Monoclinic K4AgAu3Zr2S8 from first principles

K4AgAu3Zr2S8 was modelled from K2Ag2ZrS4 (C222; itself a constructed crystal) by replacing 75% of the Ag by Au in an ordered pattern.

How was it computed?
Quantum ESPRESSO relaxed the cell in PBEsol, with GBRV 1.5 ultrasoft PBEsol pseudopotentials, cutoffs of 50 Ry for the orbitals and 400 Ry for the density, and Gaussian smearing of 0.02 eV. That geometry also served for the hybrid HSE06 (VASP).

Computing times, on virtual CPUs of a shared Intel Xeon server
Method | k-points | One run
PBEsol (Quantum ESPRESSO) | 4×3×3 | 6 min on 8 CPUs
r2SCAN (VASP) | 4×3×3 | not given
HSE06 (VASP) | 2×2×2 | not given
One run is the wall time to compute the 18-atom cell from scratch, at fixed geometry with those k-points, plus any analysis of its bands, orbitals and charges, which differs between methods.

A machine-learned potential finds that this structure, once disturbed, distorts and gains at least 52 meV per atom. The formation energy's elemental references include the S8 molecule.

What does the calculation predict?
Band gap (eV): PBEsol gives 1.18, HSE06 gives 2.18
Formation energy (eV/atom): PBEsol gives −0.985
Volume per atom (Å³): PBEsol gives 24.98
Harmonic-mean electron mass (m_e): PBEsol gives 0.317

In PBEsol the gap is direct in this ordered cell; the valence edge is mainly S p and Au d. The machine-learned potential PET-OMat-S disagrees on the volume per atom, giving 26.77 Å³.

What is known of its stability?
At 0 K, the machine-learned potential PET-OMat-S finds a vibration that is very soft or unstable.

Where are the atoms?
data_K4AgAu3Zr2S8
_symmetry_space_group_name_H-M 'C2'
_symmetry_Int_Tables_number 5
_cell_length_a 11.772
_cell_length_b 11.847
_cell_length_c 7.089
_cell_angle_alpha 90
_cell_angle_beta 114.53
_cell_angle_gamma 90
loop_
_atom_site_label
_atom_site_fract_x
_atom_site_fract_y
_atom_site_fract_z
S1 0.1732 0.631 0.2228
S2 0.1728 0.1351 0.2199
S3 0.0617 0.3691 0.7769
S4 0.437 0.3649 0.2198
K1 0.2518 0.3805 0.4948
K2 0 0.6193 0.5
K3 0 0.1194 0.5
Zr1 0 0.2521 0
Zr2 0 0.748 0
Au1 0.2534 0.75 0.0135
Au2 0 0.5 0
Ag1 0 0 0